Relaxed surfaces of MgMo2O4 (Fd-3m)

Miller indices refer to the conventional cell with roughly a = 9.0 Å. A slab's termination, or an adsorbate's site, needn't be the most stable one. Unless it was free, the lattice is the bulk crystal's, which may come from another functional.

A (211) slab (12 Mg, 24 Mo and 48 O atoms, net moment 4 μB), relaxed in r2SCAN+U with the first 42 atoms held:
84
Lattice="6.1805 0 0 0 15.2133 0 0 0 26.2743" pbc="T T F"
O 1.489 6.431 10.807
O 4.691 6.48 10.772
Mo 4.635 10.332 10.829
Mo 1.545 10.273 10.871
O 1.601 14.124 10.928
O 4.579 14.174 10.893
O 3.121 1.352 11.723
O 6.15 9.049 11.658
O 6.15 1.438 11.844
Mg 3.09 3.342 11.751
Mo 6.144 5.244 11.751
Mg 3.09 7.145 11.751
O 3.121 9.136 11.779
Mo 3.126 12.85 11.751
Mo 1.545 0.214 12.63
O 4.579 11.527 12.609
O 1.601 11.576 12.574
Mo 4.635 0.155 12.673
O 4.691 4.007 12.73
O 1.489 4.056 12.694
O 0.03 6.447 13.525
O 3.06 14.145 13.459
Mo 0.036 2.733 13.552
O 3.06 6.534 13.645
Mg 0 8.438 13.552
Mo 3.054 10.339 13.552
Mg 0 12.241 13.552
O 0.03 14.231 13.58
O 1.489 1.409 14.41
O 4.691 1.459 14.375
Mo 4.635 5.31 14.432
Mo 1.545 5.251 14.474
O 1.601 9.103 14.531
O 4.579 9.152 14.496
O 6.15 4.027 15.261
O 3.121 11.543 15.326
Mo 6.144 0.222 15.354
Mg 3.09 2.123 15.354
O 3.121 4.114 15.381
Mo 3.126 7.828 15.354
O 6.15 11.63 15.447
Mg 3.09 13.533 15.354
O 4.588 3.957 7.579
Mo 5.879 10.218 7.855
O 3.099 6.492 8.297
O 6.097 6.451 8.298
Mg 3.104 8.412 8.339
Mo 3.249 2.633 8.419
Mo 4.522 5.266 8.912
Mo 1.477 5.394 9.025
O 4.56 1.338 9.085
O 1.647 1.441 9.103
O 1.481 9.072 9.086
O 4.75 9.055 9.115
Mg 0.011 2.102 9.919
O 2.978 4.022 9.859
O 6.097 4.17 9.93
Mo 0.049 7.78 9.944
O 0.02 11.445 9.914
Mo 3.041 0.234 9.976
O 3.055 11.536 10.161
Mg 6.177 13.283 10.311
O 1.607 6.55 16.181
O 4.473 6.355 16.299
Mo 1.515 10.414 16.293
Mo 4.657 10.375 16.324
O 4.643 14.289 16.329
O 1.529 14.353 16.31
Mg 6.087 7.276 16.841
O 3.091 9.16 16.926
Mg 0.188 3.299 17.036
O 6.063 9.16 16.952
O 0.031 1.424 17.114
Mo 2.7 5.103 17.161
Mo 0.058 12.965 17.158
O 3.088 1.677 17.256
O 4.672 11.675 17.75
O 1.561 11.761 17.877
Mo 1.671 0.28 18.027
Mo 4.544 0.306 17.988
O 1.226 4.469 18.112
Mg 3.136 12.497 18.585
O 6.17 14.404 18.671
O 3.133 14.375 18.949

A (211) slab (12 Mg, 24 Mo and 48 O atoms), relaxed in r2SCAN+U:
84
Lattice="6.1805 0 0 0 15.2133 0 0 0 25.474" pbc="T T F"
O 5.709 11.986 7.61
O 5.548 3.812 7.656
Mo 5.043 13.988 7.743
O 0.802 14.354 8.15
O 0.915 6.429 8.329
O 3.241 12.679 8.303
Mo 0.615 2.315 8.449
O 4.025 6.414 8.396
Mo 4.278 10.862 8.368
Mg 1.293 12.493 8.451
Mg 1.07 8.32 8.638
O 5.27 1.105 8.919
Mo 5.637 5.177 8.899
Mo 2.484 5.249 9.085
O 5.58 9.182 9.135
O 2.224 1.406 9.164
O 2.719 9.222 9.158
O 0.941 3.847 9.778
Mo 0.746 0.132 9.929
Mg 3.858 2.016 9.959
O 4.082 4.067 9.953
Mo 4.139 7.796 9.954
O 0.968 11.521 10.229
Mg 3.84 13.309 10.232
O 4.146 11.36 10.33
O 2.537 6.479 10.736
O 5.542 6.378 10.766
Mo 2.494 10.265 11.018
O 5.549 14.014 11.033
O 2.234 14.135 10.952
Mo 5.683 10.171 11.064
Mg 0.924 3.255 11.728
Mo 4.017 5.229 11.711
O 0.795 1.284 11.825
O 3.842 1.327 11.847
Mg 0.928 7.012 11.825
O 4.057 9 11.763
O 1.043 8.977 11.932
Mo 0.904 12.792 11.935
O 5.478 3.98 12.639
Mo 2.318 0.081 12.742
Mo 5.408 0.124 12.713
O 2.549 3.989 12.654
O 2.387 11.439 12.817
O 5.639 11.43 12.803
Mo 3.995 2.626 13.521
O 4.133 6.442 13.525
Mg 4.018 8.407 13.632
O 0.751 14.092 13.609
O 3.885 14.135 13.631
O 0.966 6.419 13.694
Mo 0.927 10.19 13.746
Mg 4.014 12.164 13.728
O 2.459 1.405 14.423
Mo 2.593 5.248 14.392
Mo 5.584 5.154 14.439
O 5.324 1.283 14.504
O 5.627 8.94 14.721
O 2.451 9.041 14.691
O 1.056 4.059 15.126
Mg 0.749 2.11 15.224
O 4.058 3.898 15.227
Mo 3.836 0.073 15.527
Mo 1.049 7.623 15.503
O 0.992 11.352 15.504
Mg 0.767 13.403 15.497
O 4.031 11.572 15.678
O 2.49 6.237 16.322
O 5.809 6.196 16.298
O 5.314 14.013 16.292
Mo 5.574 10.17 16.372
O 2.179 14.314 16.537
Mo 2.546 10.242 16.558
Mg 4.16 7.098 16.819
Mg 4.384 2.925 17.005
Mo 3.705 13.105 17.007
Mo 1.188 4.557 17.089
O 0.935 9.004 17.06
O 4.005 8.99 17.128
O 0.151 2.739 17.153
O 3.892 1.064 17.306
Mo 1.953 1.43 17.713
O 2.618 3.433 17.846
O 2.46 11.607 17.801

A (111) slab (12 Mg, 24 Mo and 48 O atoms, net moment 1 μB), relaxed in r2SCAN+U with the first 32 atoms held:
84
Lattice="6.1805 0 0 0 10.8096 0 0 0 29.158" pbc="T T F"
Mg 0 2.001 11.727
Mg 3.09 7.406 11.727
Mo 3.054 0.208 12.361
Mo 6.144 5.613 12.361
Mg 3.09 3.82 12.994
Mg 0 9.225 12.994
O 3.121 1.934 13.632
O 1.489 4.808 13.646
O 0.03 7.339 13.632
O 4.579 10.212 13.646
O 6.15 2.056 13.717
O 4.691 4.773 13.696
O 3.06 7.461 13.717
O 1.601 10.178 13.696
Mo 4.635 1.123 14.926
Mo 1.545 1.164 14.866
Mo 0.036 3.846 14.896
Mo 1.545 6.528 14.926
Mo 4.635 6.569 14.866
Mo 3.126 9.251 14.896
O 3.06 0.231 16.075
O 1.489 2.884 16.146
O 4.691 2.919 16.096
O 6.15 5.636 16.075
O 1.601 8.324 16.096
O 4.579 8.289 16.146
O 0.03 0.353 16.16
O 3.121 5.758 16.16
Mg 3.09 3.872 16.797
Mg 0 9.277 16.797
Mo 6.144 2.079 17.431
Mo 3.054 7.484 17.431
Mo 2.975 3.647 7.108
Mo 6.066 9.052 7.108
Mg 0.074 1.912 8.301
Mg 3.164 7.317 8.301
O 0.046 0.009 8.481
O 1.706 2.916 8.547
O 3.136 5.414 8.481
O 4.796 8.321 8.547
O 4.638 2.876 8.577
O 1.548 8.282 8.576
O 3.074 0.16 8.758
O 6.164 5.565 8.758
Mo 3.172 1.937 9.833
Mo 4.635 4.623 9.812
Mo 1.58 4.696 9.794
Mo 0.081 7.342 9.833
Mo 1.545 10.028 9.812
Mo 4.67 10.1 9.794
O 1.582 1.038 10.998
O 3.077 3.738 11.015
O 4.672 6.442 10.997
O 6.167 9.143 11.015
O 4.605 0.988 11.089
O 0.039 3.885 11.07
O 1.515 6.393 11.089
O 3.13 9.29 11.071
Mg 3.068 0.251 18.049
Mg 6.179 5.673 18.056
O 4.71 1.143 18.724
O 1.484 1.298 18.731
O 0.084 3.771 18.725
O 1.578 6.64 18.724
O 4.614 6.749 18.706
O 3.145 9.186 18.733
O 3.091 3.886 18.764
O 6.14 9.426 18.786
Mo 4.625 2.996 19.937
Mo 3.152 5.708 19.936
Mo 1.501 8.415 19.932
Mo 0.012 0.338 19.98
Mo 1.613 3.003 20.024
Mo 4.681 8.399 20.028
O 0.021 2.025 21
O 3.026 2.091 21.01
O 1.611 4.685 20.959
O 4.64 4.74 21.013
O 3.072 7.526 20.964
O 6.095 7.521 21.036
O 4.665 10.12 20.972
O 1.42 10.243 20.994
Mg 3.072 0.245 21.424
Mg 0.03 5.663 21.428

A (310) slab (16 Mg, 32 Mo and 64 O atoms), relaxed in r2SCAN+U:
112
Lattice="8.8684 0 0 0 13.8201 0 0 0 25.7402" pbc="T T F"
O 8.472 9.109 7.415
O 8.787 2.082 7.476
Mo 2.041 2.171 7.729
O 6.56 11.399 7.907
O 1.938 4.095 7.992
Mo 8.67 4.04 8.108
Mo 8.294 10.838 8.065
O 6.606 4.233 8.165
O 1.579 11.068 8.171
Mg 7.752 0.706 8.301
Mg 0.575 7.803 8.329
O 8.565 6.137 8.711
Mo 2.01 12.929 8.745
O 4.031 13.197 8.739
Mo 6.357 6.214 8.847
O 4.303 6.275 8.825
O 8.727 12.944 8.798
Mg 5.258 11.783 9.302
Mo 4.179 1.327 9.354
O 6.297 1.324 9.425
Mg 3.143 4.825 9.389
O 2.027 1.21 9.463
Mo 4.272 8.205 9.504
O 6.3 8.178 9.536
O 2.062 8.339 9.451
Mo 6.392 3.394 10.054
O 8.568 3.492 10.097
O 4.096 10.322 10.076
O 8.657 10.322 10.07
Mo 1.941 10.367 10.113
O 4.273 3.362 10.183
O 1.837 12.452 10.748
O 6.498 5.428 10.757
Mo 8.637 5.535 10.766
Mo 8.567 12.351 10.82
O 6.43 12.473 10.826
Mg 0.849 2.039 10.859
O 1.903 5.509 10.856
Mg 7.463 8.939 10.864
O 8.492 0.598 11.444
O 4.205 0.749 11.404
Mo 6.355 0.689 11.498
O 8.695 7.527 11.546
Mo 1.961 7.573 11.452
O 4.098 7.694 11.498
O 6.311 2.731 12.138
O 2.039 9.616 12.145
Mo 4.173 9.744 12.144
Mo 4.173 2.741 12.204
O 2.024 2.803 12.238
Mg 5.302 6.225 12.158
Mg 3.054 13.137 12.173
O 6.31 9.691 12.27
O 4.1 4.793 12.844
O 8.679 4.847 12.808
Mo 6.391 11.738 12.837
Mo 1.957 4.846 12.903
O 4.245 11.737 12.932
O 8.534 11.791 12.897
Mo 8.608 0.023 13.536
O 1.876 6.893 13.471
O 6.459 13.781 13.502
O 1.877 0.033 13.602
Mg 7.488 3.447 13.567
Mo 8.608 6.84 13.597
O 6.474 6.969 13.595
Mg 0.867 10.359 13.582
Mo 1.921 2.075 14.242
O 8.532 8.89 14.242
O 4.261 9.057 14.194
O 8.639 2.015 14.336
O 4.057 2.166 14.296
Mo 6.396 9.011 14.288
Mg 5.284 0.725 14.881
O 1.996 4.111 14.914
Mo 4.133 4.233 14.92
Mg 3.028 7.645 14.877
O 6.337 11.075 14.884
O 6.271 4.132 14.992
Mo 4.203 11.049 14.974
O 2.064 11.156 14.983
Mo 6.375 6.217 15.627
O 4.134 13.093 15.643
O 8.707 13.222 15.557
O 4.223 6.262 15.671
O 8.53 6.262 15.664
Mo 1.957 13.19 15.686
O 1.866 8.406 16.204
Mo 8.706 8.379 16.236
O 1.863 1.44 16.315
O 6.461 1.554 16.277
O 6.497 8.245 16.289
Mo 8.613 1.437 16.386
Mg 0.824 4.802 16.438
Mg 7.577 11.759 16.351
O 4.293 3.64 16.942
O 8.737 10.309 16.915
Mo 1.923 10.37 16.893
O 8.465 3.387 17.001
Mo 6.445 3.655 16.995
O 4.131 10.448 17.029
Mg 3.318 2.058 17.44
Mg 5.009 8.781 17.411
O 6.014 5.516 17.57
O 2.172 12.352 17.575
Mo 4.236 12.544 17.632
Mo 3.86 5.746 17.675
O 6.372 12.489 17.748
O 2.126 5.185 17.833
Mo 6.475 0.593 18.011
O 4.353 0.682 18.264
O 4.038 7.475 18.325

A (100) slab (16 Mg, 32 Mo and 64 O atoms), relaxed in r2SCAN+U:
112
Lattice="8.7406 0 0 0 8.7406 0 0 0 32.3167" pbc="T T F"
Mg 4.005 1.892 8.336
O 4.223 4.236 8.35
O 2.189 6.471 8.334
O 8.597 0.04 8.351
O 6.376 2.114 8.35
Mo 4.247 6.411 8.447
Mo 6.563 0.011 8.465
Mo 8.556 2.093 8.471
O 2.043 2.258 8.5
Mo 2.106 4.451 8.473
O 4.365 8.653 8.485
O 0.031 4.186 8.582
O 6.344 6.685 8.59
Mg 1.031 7.629 9.392
Mg 5.668 3.537 9.468
O 4.258 2.134 10.483
O 8.679 2.236 10.537
O 2.175 4.26 10.531
O 4.352 6.573 10.505
O 6.486 8.715 10.535
Mo 2.07 2.121 10.615
Mo 0.036 4.409 10.636
Mo 6.517 6.566 10.641
Mo 4.353 8.715 10.609
O 8.663 6.55 10.721
O 2.203 8.724 10.681
O 6.661 4.455 10.791
Mg 7.611 1.077 11.747
Mg 3.255 5.436 11.721
Mo 2.131 0.001 12.82
O 2.229 2.146 12.75
Mo 4.375 2.141 12.753
O 8.68 4.394 12.817
O 6.625 6.541 12.821
O 4.287 8.739 12.757
O 6.508 2.245 12.91
O 4.387 4.284 12.872
Mo 6.539 4.41 12.893
Mo 0.024 6.524 12.852
O 2.171 6.596 12.904
O 8.733 8.681 12.922
Mg 1.089 3.258 13.955
Mg 5.445 7.644 13.962
O 4.384 2.208 14.886
O 6.54 4.285 15.027
Mo 4.402 4.361 15.019
Mo 2.154 6.509 15.045
O 0.014 6.606 15.006
O 2.151 8.659 14.966
Mo 0.011 0.011 15.066
Mo 6.526 2.136 15.057
O 8.673 2.151 15.132
O 2.258 4.367 15.11
O 4.306 6.499 15.122
O 6.603 8.737 15.153
Mg 3.275 1.081 16.121
Mg 7.651 5.451 16.196
O 6.62 2.129 17.195
O 4.323 4.367 17.163
O 2.253 6.521 17.184
O 8.668 8.738 17.207
Mo 0.031 2.139 17.272
O 2.171 2.235 17.311
Mo 2.174 4.381 17.251
Mo 4.399 6.507 17.259
O 4.386 8.655 17.289
Mo 6.523 8.732 17.298
O 0.034 4.288 17.351
O 6.542 6.579 17.431
Mg 5.481 3.274 18.355
Mg 1.097 7.628 18.362
Mo 4.387 0.039 19.424
O 0.014 2.225 19.413
O 2.192 4.31 19.395
O 4.417 6.616 19.406
O 6.538 8.654 19.444
O 2.246 0.024 19.5
Mo 2.161 2.154 19.465
O 4.301 2.171 19.496
Mo 0.054 4.372 19.497
O 6.639 4.369 19.56
Mo 6.55 6.511 19.563
O 8.697 6.516 19.567
Mg 7.671 1.066 20.596
Mg 3.315 5.448 20.57
O 4.265 0.085 21.526
O 2.263 2.18 21.596
O 8.723 4.353 21.636
Mo 2.149 0.038 21.681
Mo 4.409 2.196 21.676
Mo 6.572 4.345 21.708
Mo 0.115 6.491 21.702
O 6.574 2.203 21.811
O 4.44 4.344 21.782
O 6.667 6.504 21.833
O 2.246 6.607 21.78
O 0.011 8.63 21.786
Mg 5.258 7.908 22.849
Mg 1.154 3.259 22.925
O 4.582 2.315 23.727
O 2.154 8.556 23.735
Mo 0.08 0.081 23.843
O 6.561 4.283 23.832
Mo 2.369 6.464 23.846
O 0.143 6.628 23.817
Mo 6.679 2.041 23.87
Mo 4.363 4.382 23.852
O 8.737 2.101 23.982
O 2.329 4.411 23.966
Mg 6.921 6.263 23.98
O 4.55 6.485 23.966
O 6.703 8.606 23.967

A (310) slab (16 Mg, 32 Mo and 64 O atoms, net moment 4 μB), relaxed in r2SCAN+U:
112
Lattice="8.8684 0 0 0 13.8201 0 0 0 25.7402" pbc="T T F"
O 8.709 9.045 7.354
O 0.056 2.229 7.452
Mo 6.684 8.931 7.575
O 2.032 4.401 8.01
O 6.691 10.857 7.971
Mo 0.258 3.963 8.077
Mo 8.811 11.012 8.076
O 6.951 4.245 8.156
Mg 0.908 7.705 8.243
O 2 11.064 8.19
Mg 8.074 0.887 8.432
O 8.77 6.13 8.715
Mo 6.573 6.088 8.771
O 0.07 13.032 8.767
Mo 2.268 13.084 8.77
O 4.308 13.239 8.757
O 4.559 6.174 8.886
Mg 5.47 11.745 9.297
Mg 3.311 4.806 9.419
Mo 4.468 8.181 9.418
O 6.595 8.189 9.436
O 2.303 8.295 9.439
O 2.347 1.226 9.477
Mo 4.376 1.35 9.463
O 6.558 1.386 9.509
O 0.024 10.347 10.037
Mo 6.635 3.437 10.08
O 8.784 3.492 10.078
Mo 2.213 10.336 10.121
O 4.343 10.279 10.081
O 4.501 3.393 10.211
O 6.756 5.527 10.747
O 2.101 12.403 10.722
Mg 1.172 2.062 10.782
Mo 0.018 5.545 10.773
Mo 8.828 12.369 10.798
O 6.693 12.486 10.772
O 2.139 5.498 10.916
Mg 7.735 8.96 10.881
O 8.785 0.611 11.414
O 4.51 0.742 11.443
Mo 6.647 0.691 11.524
O 0.049 7.535 11.538
Mo 2.191 7.569 11.469
O 4.297 7.672 11.54
O 6.564 2.747 12.143
Mo 4.389 9.718 12.148
Mo 4.425 2.742 12.23
O 2.286 2.83 12.225
Mg 5.509 6.23 12.159
O 2.256 9.601 12.168
O 6.529 9.681 12.237
Mg 3.302 13.129 12.154
O 0.054 4.855 12.826
Mo 6.626 11.741 12.797
Mo 2.192 4.843 12.943
O 4.346 4.784 12.886
O 4.488 11.729 12.914
O 8.78 11.8 12.854
Mo 8.859 0.022 13.51
O 2.095 6.904 13.503
O 6.72 13.754 13.515
O 2.13 0.017 13.597
Mg 7.736 3.455 13.587
Mo 8.823 6.866 13.593
O 6.69 6.983 13.572
Mg 1.074 10.354 13.581
Mo 2.212 2.073 14.217
O 8.732 8.912 14.2
O 4.483 9.049 14.202
O 0.076 2.022 14.297
O 4.351 2.153 14.326
Mo 6.625 9.015 14.272
O 6.573 11.086 14.825
Mo 4.394 4.215 14.943
Mg 3.301 7.624 14.859
Mg 5.607 0.702 14.958
O 2.259 4.098 14.969
O 6.535 4.182 15.018
Mo 4.452 11.039 14.967
O 2.322 11.057 14.993
O 0.066 13.191 15.529
Mo 6.647 6.248 15.62
O 4.459 6.237 15.704
O 8.777 6.305 15.66
Mo 2.201 13.147 15.661
O 4.349 13.092 15.662
O 2.124 1.378 16.232
Mo 8.81 1.414 16.277
O 6.782 1.538 16.263
O 6.737 8.289 16.301
Mo 0.034 8.403 16.322
O 2.16 8.395 16.304
Mg 7.745 11.778 16.322
Mg 1.036 4.839 16.443
O 0.125 10.41 16.854
O 8.742 3.345 16.983
Mo 6.702 3.5 16.97
O 4.505 3.552 16.973
Mo 2.139 10.496 16.97
O 4.336 10.454 17.026
Mg 3.64 1.877 17.308
O 6.434 5.52 17.55
Mg 5.342 8.879 17.497
O 2.516 12.339 17.584
Mo 4.377 5.572 17.664
O 6.466 12.183 17.731
Mo 4.692 12.621 17.663
O 2.257 5.728 17.769
Mo 2.25 7.654 18.166
O 4.49 0.535 18.289
O 4.275 7.539 18.386

A (111) slab (12 Mg, 24 Mo and 48 O atoms), relaxed in r2SCAN+rVV10+U:
84
Lattice="6.1605 0 0 0 10.7831 0 0 0 29.7484" pbc="T T F"
Mo 4.123 3.774 7.231
Mg 4.08 7.323 8.42
Mg 0.955 1.918 8.485
O 5.464 2.891 8.499
O 4.037 5.388 8.479
O 2.563 2.875 8.685
O 0.856 0.078 8.788
O 4.013 0.127 8.837
O 0.862 5.492 8.828
O 2.482 8.179 8.809
O 5.625 8.312 8.866
Mo 5.6 9.995 9.816
Mo 4.039 1.911 9.891
Mo 5.509 4.589 9.9
Mo 2.47 4.654 9.859
Mo 0.981 7.293 9.91
Mo 2.45 9.955 9.88
O 5.532 0.94 11.096
O 2.511 1.036 11.071
O 3.956 3.698 11.087
O 0.928 3.825 11.116
O 5.525 6.342 11.083
O 0.905 9.095 11.095
O 4.092 9.236 11.12
O 2.431 6.326 11.172
Mg 0.931 1.951 11.828
Mg 3.992 7.362 11.81
Mo 3.979 0.175 12.374
Mo 0.865 5.56 12.409
Mg 3.988 3.781 13.052
Mg 0.929 9.171 13.053
O 4.021 1.888 13.674
O 2.388 4.765 13.701
O 0.94 7.281 13.679
O 2.528 10.144 13.732
O 5.485 10.158 13.686
O 0.877 2.022 13.782
O 5.584 4.723 13.765
O 3.958 7.419 13.779
Mo 2.45 1.14 14.926
Mo 5.53 6.524 14.924
Mo 4.034 9.204 14.942
Mo 5.53 1.083 14.977
Mo 0.953 3.802 14.962
Mo 2.449 6.482 14.979
O 3.958 0.201 16.121
O 0.878 5.588 16.124
O 2.51 8.281 16.142
O 0.941 0.337 16.229
O 2.408 2.85 16.214
O 5.612 2.859 16.175
O 4.021 5.727 16.225
O 5.473 8.244 16.2
Mg 4.013 3.836 16.849
Mg 0.914 9.226 16.852
Mo 0.906 2.049 17.53
Mo 3.955 7.447 17.497
Mg 4.022 0.273 18.075
Mg 0.923 5.644 18.093
O 5.524 6.682 18.729
O 5.603 1.185 18.835
O 2.463 1.284 18.803
O 1.027 3.771 18.783
O 4 3.91 18.807
O 2.457 6.66 18.823
O 4.026 9.183 18.789
O 0.893 9.308 18.816
Mo 0.974 0.311 20.012
Mo 5.546 3.051 20.023
Mo 4.077 5.711 19.993
Mo 2.445 8.415 20.002
Mo 5.568 8.352 20.045
Mo 2.534 3.01 20.086
O 2.563 4.692 21.037
O 0.948 2.096 21.065
O 3.951 2.143 21.113
O 5.58 4.826 21.092
O 3.96 7.513 21.074
O 5.661 10.13 21.22
Mg 4.052 0.303 21.416
O 0.975 7.617 21.424
O 2.4 10.113 21.402
Mg 1.018 5.682 21.482
Mo 1.059 9.232 22.671

A (111) slab (12 Mg, 24 Mo and 48 O atoms, net moment 1 μB), relaxed in r2SCAN+rVV10+U with the first 32 atoms held:
84
Lattice="6.1605 0 0 0 10.7831 0 0 0 29.1164" pbc="T T F"
Mg 3.08 0.14 11.714
Mg 0 5.532 11.714
Mo 3.043 3.744 12.346
Mo 6.123 9.135 12.346
Mg 0 1.956 12.978
Mg 3.08 7.348 12.978
O 0.032 0.078 13.61
O 4.569 2.943 13.626
O 3.112 5.47 13.61
O 1.488 8.335 13.626
O 3.048 0.199 13.695
O 1.592 2.906 13.679
O 6.128 5.591 13.695
O 4.672 8.298 13.679
Mo 1.54 4.701 14.843
Mo 4.62 10.093 14.843
Mo 3.118 1.984 14.874
Mo 4.62 4.658 14.905
Mo 0.038 7.376 14.874
Mo 1.54 10.05 14.905
O 4.569 1.025 16.122
O 1.592 1.062 16.07
O 3.048 3.769 16.054
O 0.032 3.89 16.138
O 1.488 6.417 16.122
O 4.672 6.453 16.07
O 6.128 9.16 16.054
O 3.112 9.282 16.138
Mg 0 2.012 16.77
Mg 3.08 7.404 16.77
Mo 3.043 0.224 17.402
Mo 6.123 5.616 17.402
Mo 6.053 1.778 7.103
Mo 2.972 7.168 7.102
Mg 3.161 0.041 8.28
Mg 0.08 5.433 8.279
O 4.784 1.048 8.543
O 0.048 3.532 8.465
O 1.704 6.439 8.544
O 3.128 8.923 8.465
O 1.551 1.005 8.573
O 4.631 6.396 8.573
O 3.063 3.691 8.742
O 6.143 9.083 8.742
Mo 0.084 0.071 9.826
Mo 1.54 2.749 9.803
Mo 4.655 2.824 9.784
Mo 3.165 5.462 9.826
Mo 4.62 8.141 9.803
Mo 1.575 8.216 9.784
O 6.146 1.867 11.007
O 1.573 4.568 10.983
O 3.066 7.259 11.007
O 4.653 9.959 10.983
O 3.121 2.018 11.063
O 4.595 4.516 11.081
O 0.041 7.41 11.063
O 1.514 9.907 11.081
Mg 3.052 3.79 18.019
Mg 6.158 9.2 18.026
O 3.136 1.923 18.699
O 4.686 4.682 18.687
O 1.482 4.84 18.697
O 0.089 7.307 18.691
O 3.087 7.419 18.731
O 1.571 10.164 18.694
O 4.605 10.278 18.67
O 6.119 2.166 18.751
Mo 1.492 1.156 19.897
Mo 0.006 3.89 19.942
Mo 4.616 6.528 19.901
Mo 3.147 9.24 19.899
Mo 4.668 1.138 19.993
Mo 1.613 6.538 19.991
O 3.06 0.268 20.934
O 4.648 2.859 20.935
O 1.613 8.219 20.926
O 6.076 0.264 21.009
O 1.412 2.98 20.955
O 0.026 5.569 20.98
O 3.023 5.629 20.98
O 4.632 8.268 20.974
Mg 3.058 3.786 21.402
Mg 0.036 9.192 21.402

A (311) slab (16 Mg, 32 Mo and 64 O atoms, net moment 2 μB), relaxed in r2SCAN+rVV10+U with the first 42 atoms held:
112
Lattice="10.7831 0 0 -3.7439 11.841 0 0 0 25.1022" pbc="T T F"
O 9.158 1.026 10.663
O 7.286 6.947 10.663
Mg 6.356 3.433 10.939
Mg 4.484 9.354 10.939
Mo -0.824 2.913 11.3
Mo -1.781 5.828 11.284
Mo 3.653 5.88 11.252
Mo -2.696 8.834 11.3
Mo -3.653 11.748 11.284
Mo 1.781 11.801 11.252
Mg 2.78 2.354 11.597
Mg 0.908 8.274 11.597
O 0.014 4.806 11.846
O -1.858 10.727 11.846
O 0.902 1.797 11.898
O -0.97 7.718 11.898
O 6.415 1.759 11.997
O 5.369 4.815 11.961
O 4.543 7.679 11.997
O 3.497 10.735 11.961
Mo 8.199 0.715 12.551
Mo 6.327 6.636 12.551
O 9.122 2.53 13.232
O 2.842 5.559 13.213
O 8.112 5.665 13.224
O 7.25 8.45 13.232
O 0.97 11.48 13.213
O 6.24 11.585 13.224
O 3.767 2.629 13.293
O 1.895 8.549 13.293
Mg 0.964 5.036 13.57
Mg -0.908 10.956 13.57
Mo 5.482 1.51 13.914
Mo 0.134 1.562 13.882
Mo 4.568 4.516 13.93
Mo 3.61 7.43 13.914
Mo -1.738 7.483 13.882
Mo 2.696 10.436 13.93
Mg 8.171 3.956 14.227
Mg 6.299 9.877 14.227
O 7.277 0.488 14.476
O 5.405 6.409 14.476
Mo 4.364 9.14 7.647
O 6.182 8.424 7.923
O 8.235 2.445 8.015
O 7.44 5.377 7.991
O 2.818 2.375 8.122
O 1.989 5.349 8.097
O 0.85 8.256 8.088
O 5.316 11.032 8.051
O 0.067 11.255 8.093
Mg 1.048 1.923 8.613
Mo 8.681 4.138 8.563
Mo 2.603 7.203 8.601
Mg -0.874 7.651 8.581
Mo 1.585 10.081 8.637
Mo 7.052 10.163 8.623
Mo 4.508 1.356 8.741
Mo 3.638 4.169 8.742
Mg 8.149 0.718 8.899
Mg 6.299 6.658 8.889
O 6.251 0.15 9.252
O 5.319 3.13 9.344
O -0.132 3.287 9.307
O 4.413 6.136 9.279
O -1.941 9.099 9.308
O 0.986 0.127 9.357
O -0.905 5.895 9.354
O 3.368 9.097 9.362
Mo 0.932 5.027 9.893
Mo -0.966 10.926 9.891
O 3.701 0.884 10.589
O 8.236 3.959 10.581
O 2.723 4.064 10.592
O 1.881 6.872 10.567
O 6.37 9.868 10.553
O 0.877 9.985 10.566
O 6.265 3.393 14.55
O 1.837 0.486 14.604
O 1.1 3.344 14.619
O -0.012 6.436 14.607
O -0.861 9.296 14.646
O 4.414 9.308 14.552
Mo 2.902 2.321 15.225
Mo 0.95 8.245 15.224
O 10.151 1.203 15.833
O 9.278 4.239 15.818
O 8.268 7.192 15.819
O 4.679 1.38 15.895
O 3.862 4.069 15.905
O 2.74 7.228 15.875
O 1.929 10.05 15.904
O 7.371 10.22 15.861
Mg 8.267 0.67 16.235
Mg 6.417 6.576 16.207
Mo 0.1 3.142 16.43
Mo -0.802 6.062 16.495
Mo 3.778 9.069 16.499
Mo 1.206 0.268 16.552
Mo 5.904 3.146 16.58
Mg 2.623 5.41 16.582
Mo -1.706 9.06 16.586
Mg 0.804 11.445 16.64
O 1.882 2.096 17.033
O 6.387 4.858 17.045
O -0.038 7.991 17.034
O 0.841 4.955 17.063
O 4.656 10.766 17.143
O -0.959 10.942 17.125
O 7.165 1.977 17.184
O 5.429 8.007 17.193
Mo 6.444 9.657 17.507
